Relaxed structures: BiTeBr on In2Se3-oct

In the stack, the two sheets are strained by up to about 3% to share a cell.

The stack (Bi12Br12In26Se39Te12), relaxed in r2SCAN+rVV10:
101
Lattice="14.6847 0 0 -7.3423 12.7173 0 0 0 27.747" pbc="T T F"
Se 0 0 7.015
Se 10.732 0.979 7.019
Se 6.777 1.957 7.02
Se 2.825 2.933 7.018
Se -1.129 3.911 7.018
Se 9.601 4.89 7.02
Se 5.649 5.87 7.019
Se 1.694 6.848 7.019
Se -2.26 7.827 7.019
Se 8.471 8.805 7.018
Se 4.519 9.784 7.018
Se 0.565 10.761 7.019
Se -3.39 11.739 7.018
In 8.473 0.326 8.237
In 4.518 1.304 8.239
In 0.565 2.28 8.237
In 11.296 3.261 8.239
In 7.342 4.239 8.24
In 3.389 5.217 8.236
In -0.567 6.194 8.236
In 10.165 7.174 8.236
In 6.213 8.153 8.239
In 2.261 9.13 8.237
In -1.695 10.11 8.237
In -5.65 11.088 8.238
In 5.086 12.066 8.238
Se 3.39 5.215 10.75
Se -0.565 6.195 10.748
Se 2.26 9.133 10.748
Se 8.473 0.328 10.754
Se 4.518 1.303 10.755
Se 0.564 2.282 10.752
Se 11.295 3.259 10.755
Se 7.342 4.239 10.756
Se 10.163 7.175 10.752
Se 6.214 8.154 10.754
Se -1.697 10.109 10.75
Se -5.647 11.087 10.754
Se 5.084 12.064 10.753
In 2.257 0.653 12.433
In 12.991 1.623 12.431
In 9.032 2.603 12.437
In 5.086 3.593 12.434
In 1.134 4.564 12.417
In -2.825 5.535 12.422
In 7.915 6.521 12.436
In 3.961 7.505 12.419
In -0.004 8.48 12.41
In -3.955 9.455 12.427
In 6.781 10.437 12.434
In 2.819 11.415 12.426
In -1.136 12.396 12.428
Se 0.003 0.001 13.738
Se 10.729 0.978 13.734
Se 6.773 1.957 13.737
Se 2.834 2.941 13.724
Se -1.116 3.907 13.715
Se 9.606 4.883 13.733
Se 5.652 5.882 13.727
Se 1.698 6.856 13.694
Se -2.259 7.811 13.707
Se 8.47 8.802 13.735
Se 4.51 9.795 13.722
Se 0.549 10.759 13.712
Se -3.394 11.732 13.73
Br 5.214 0.176 17.139
Br 12.547 0.168 17.135
Br 1.519 2.285 17.145
Br 8.877 2.293 17.132
Br 5.2 4.394 17.142
Br 8.872 6.534 17.137
Br 5.212 8.633 17.149
Br -5.806 10.772 17.132
Br -2.155 4.419 17.157
Br 1.528 6.519 17.182
Br -2.133 8.667 17.168
Br 1.555 10.767 17.164
Bi 0.311 0.169 18.991
Bi 7.652 0.173 18.992
Bi 3.981 2.288 18.992
Bi 11.322 2.287 18.991
Bi 0.31 4.406 19.001
Bi 7.653 4.41 18.989
Bi -3.363 6.527 18.997
Bi 3.985 6.529 18.999
Bi 0.309 8.649 19.005
Bi 7.652 8.649 18.991
Bi -3.364 10.77 18.994
Bi 3.983 10.77 18.995
Te 2.755 0.172 20.769
Te 10.101 0.169 20.767
Te -0.917 2.285 20.768
Te 6.428 2.29 20.764
Te 2.757 4.407 20.768
Te 10.098 4.409 20.765
Te -0.916 6.529 20.77
Te 6.432 6.528 20.767
Te 2.761 8.647 20.769
Te -4.586 8.652 20.768
Te -0.914 10.773 20.769
Te 6.432 10.767 20.769
